Relaxed structures: Sr3Pt

In Sr3Pt, a fraction x of the Pt atoms was replaced by Ag. Every composition used one cell of 16 atoms with 4 of these sites, and the atoms and the lattice relaxed.

Sr3Pt (R-3c), relaxed in r2SCAN (VASP):
{"group": "R-3c", "cell": {"a": 7.446, "c": 21.431}, "sites": [["Pt", "6b", 0, 0, 0], ["Sr", "18e", 0, 0.3471, 0.25]]}

Sr3Pt (R-3c), relaxed in PBEsol (VASP):
{"group": "R-3c", "cell": {"a": 7.313, "c": 21.096}, "sites": [["Pt", "6b", 0, 0, 0], ["Sr", "18e", 0, 0.3435, 0.25]]}

Sr12AgPt3 (R-3), relaxed in PBEsol (VASP):
{"group": "R-3", "cell": {"a": 7.377, "c": 42.564}, "sites": [["Ag", "3a", 0, 0, 0], ["Pt", "3b", 0, 0, 0.5], ["Pt", "6c", 0, 0, 0.2485], ["Sr", "18f", 0.0012, 0.6569, 0.1257], ["Sr", "18f", 0.0031, 0.68, 0.2897]]}

Sr6AgPt (R-3), relaxed in r2SCAN (VASP):
{"group": "R-3", "cell": {"a": 7.587, "c": 21.799}, "sites": [["Ag", "3b", 0, 0, 0.5], ["Pt", "3a", 0, 0, 0], ["Sr", "18f", 0.0005, 0.3207, 0.9194]]}

Sr6AgPt (R-3), relaxed in PBEsol (VASP):
{"group": "R-3", "cell": {"a": 7.441, "c": 21.458}, "sites": [["Ag", "3b", 0, 0, 0.5], ["Pt", "3a", 0, 0, 0], ["Sr", "18f", 0.0033, 0.3238, 0.9193]]}

Sr12Ag3Pt (R-3), relaxed in PBEsol (VASP):
{"group": "R-3", "cell": {"a": 7.49, "c": 43.347}, "sites": [["Ag", "3b", 0, 0, 0.5], ["Ag", "6c", 0, 0, 0.252], ["Pt", "3a", 0, 0, 0], ["Sr", "18f", 0.0015, 0.337, 0.5421], ["Sr", "18f", 0.005, 0.3233, 0.0399]]}

Sr3Ag (R-3c), relaxed in r2SCAN (VASP):
{"group": "R-3c", "cell": {"a": 7.713, "c": 22.162}, "sites": [["Ag", "6b", 0, 0, 0], ["Sr", "18e", 0, 0.3326, 0.25]]}

Sr3Ag (R-3c), relaxed in PBEsol (VASP):
{"group": "R-3c", "cell": {"a": 7.551, "c": 21.838}, "sites": [["Ag", "6b", 0, 0, 0], ["Sr", "18e", 0, 0.3303, 0.25]]}
